Relaxed structures: LaAu4

In LaAu4, a fraction x of the Au atoms was replaced by Ag. Every composition used one cell of 5 atoms with 4 of these sites, and the atoms and the lattice relaxed.

LaAu4 (I4/mmm), relaxed in optB86b-vdW (VASP):
{"group": "I4/mmm", "cell": {"a": 6.644, "c": 4.872}, "sites": [["Au", "8j", 0, 0.2985, 0.5], ["La", "2a", 0, 0, 0]]}

LaAu4 (I4/mmm), relaxed in HSEsol (our DFT code):
{"group": "I4/mmm", "cell": {"a": 6.597, "c": 4.837}, "sites": [["Au", "8j", 0, 0.299, 0.5], ["La", "2a", 0, 0, 0]]}

LaAu4 (I4/mmm), relaxed in vdW-DF-C09 (SIESTA):
{"group": "I4/mmm", "cell": {"a": 6.631, "c": 4.792}, "sites": [["Au", "8j", 0, 0.2987, 0.5], ["La", "2a", 0, 0, 0]]}

LaAgAu3 (Imm2), unstable to distortion according to a learned potential, relaxed in PBEsol (our DFT code):
{"group": "Imm2", "cell": {"a": 4.832, "b": 6.571, "c": 6.597}, "sites": [["Ag", "2b", 0, 0.5, 0.8016], ["Au", "2b", 0, 0.5, 0.2012], ["Au", "4d", 0, 0.2019, 0.5028], ["La", "2a", 0, 0, 0.9915]]}

LaAgAu3 (Imm2), unstable to distortion according to a learned potential, relaxed in mBEEF (VASP):
{"group": "Imm2", "cell": {"a": 4.89, "b": 6.587, "c": 6.64}, "sites": [["Ag", "2b", 0, 0.5, 0.8029], ["Au", "2b", 0, 0.5, 0.2033], ["Au", "4d", 0, 0.2013, 0.5027], ["La", "2a", 0, 0, 0.9884]]}

LaAgAu3 (Imm2), unstable to distortion according to a learned potential, relaxed in HSE06 (our DFT code):
{"group": "Imm2", "cell": {"a": 4.906, "b": 6.666, "c": 6.701}, "sites": [["Ag", "2b", 0, 0.5, 0.8024], ["Au", "2b", 0, 0.5, 0.2017], ["Au", "4d", 0, 0.2018, 0.503], ["La", "2a", 0, 0, 0.99]]}

LaAg2Au2 (Immm), unstable to distortion according to a learned potential, relaxed in PBEsol (our DFT code):
{"group": "Immm", "cell": {"a": 4.827, "b": 6.561, "c": 6.601}, "sites": [["Ag", "4j", 0, 0.5, 0.1983], ["Au", "4h", 0, 0.2024, 0.5], ["La", "2a", 0, 0, 0]]}

LaAg2Au2 (Immm), unstable to distortion according to a learned potential, relaxed in optB86b-vdW (VASP):
{"group": "Immm", "cell": {"a": 4.869, "b": 6.622, "c": 6.648}, "sites": [["Ag", "4j", 0, 0.5, 0.1983], ["Au", "4h", 0, 0.2028, 0.5], ["La", "2a", 0, 0, 0]]}

LaAg2Au2 (Immm), unstable to distortion according to a learned potential, relaxed in mBEEF (VASP):
{"group": "Immm", "cell": {"a": 4.881, "b": 6.569, "c": 6.707}, "sites": [["Ag", "4j", 0, 0.5, 0.1982], ["Au", "4h", 0, 0.202, 0.5], ["La", "2a", 0, 0, 0]]}

LaAg2Au2 (Immm), unstable to distortion according to a learned potential, relaxed in r2SCAN+SOC (our DFT code):
{"group": "Immm", "cell": {"a": 4.898, "b": 6.614, "c": 6.664}, "sites": [["Ag", "4j", 0, 0.5, 0.1983], ["Au", "4h", 0, 0.2018, 0.5], ["La", "2a", 0, 0, 0]]}

LaAg2Au2 (Immm), unstable to distortion according to a learned potential, relaxed in HSEsol (our DFT code):
{"group": "Immm", "cell": {"a": 4.852, "b": 6.584, "c": 6.612}, "sites": [["Ag", "4j", 0, 0.5, 0.1983], ["Au", "4h", 0, 0.2018, 0.5], ["La", "2a", 0, 0, 0]]}

LaAg2Au2 (Immm), unstable to distortion according to a learned potential, relaxed in HSE06 (our DFT code):
{"group": "Immm", "cell": {"a": 4.917, "b": 6.656, "c": 6.718}, "sites": [["Ag", "4j", 0, 0.5, 0.1982], ["Au", "4h", 0, 0.2023, 0.5], ["La", "2a", 0, 0, 0]]}

LaAg2Au2 (Immm), unstable to distortion according to a learned potential, relaxed in vdW-DF-C09 (SIESTA):
{"group": "Immm", "cell": {"a": 4.809, "b": 6.59, "c": 6.614}, "sites": [["Ag", "4j", 0, 0.5, 0.1978], ["Au", "4h", 0, 0.203, 0.5], ["La", "2a", 0, 0, 0]]}

LaAg3Au (Imm2), unstable to distortion according to a learned potential, relaxed in PBEsol (our DFT code):
{"group": "Imm2", "cell": {"a": 4.851, "b": 6.585, "c": 6.563}, "sites": [["Ag", "2b", 0, 0.5, 0.1993], ["Ag", "4d", 0, 0.1989, 0.4983], ["Au", "2b", 0, 0.5, 0.7972], ["La", "2a", 0, 0, 0.0069]]}

LaAg3Au (Imm2), unstable to distortion according to a learned potential, relaxed in mBEEF (VASP):
{"group": "Imm2", "cell": {"a": 4.92, "b": 6.693, "c": 6.604}, "sites": [["Ag", "2b", 0, 0.5, 0.1976], ["Ag", "4d", 0, 0.1986, 0.4988], ["Au", "2b", 0, 0.5, 0.7948], ["La", "2a", 0, 0, 0.01]]}

LaAg3Au (Imm2), unstable to distortion according to a learned potential, relaxed in HSE06 (our DFT code):
{"group": "Imm2", "cell": {"a": 4.956, "b": 6.704, "c": 6.673}, "sites": [["Ag", "2b", 0, 0.5, 0.1983], ["Ag", "4d", 0, 0.1989, 0.4985], ["Au", "2b", 0, 0.5, 0.7963], ["La", "2a", 0, 0, 0.0085]]}

LaAg4 (I4/mmm), relaxed in mBEEF (VASP):
{"group": "I4/mmm", "cell": {"a": 6.656, "c": 4.963}, "sites": [["Ag", "8j", 0, 0.3003, 0.5], ["La", "2a", 0, 0, 0]]}

LaAg4 (I4/mmm), relaxed in r2SCAN+SOC (our DFT code):
{"group": "I4/mmm", "cell": {"a": 6.635, "c": 4.962}, "sites": [["Ag", "8j", 0, 0.3005, 0.5], ["La", "2a", 0, 0, 0]]}

LaAg4 (I4/mmm), relaxed in HSEsol (our DFT code):
{"group": "I4/mmm", "cell": {"a": 6.588, "c": 4.924}, "sites": [["Ag", "8j", 0, 0.3006, 0.5], ["La", "2a", 0, 0, 0]]}

LaAg4 (I4/mmm), relaxed in vdW-DF-C09 (SIESTA):
{"group": "I4/mmm", "cell": {"a": 6.566, "c": 4.868}, "sites": [["Ag", "8j", 0, 0.3004, 0.5], ["La", "2a", 0, 0, 0]]}
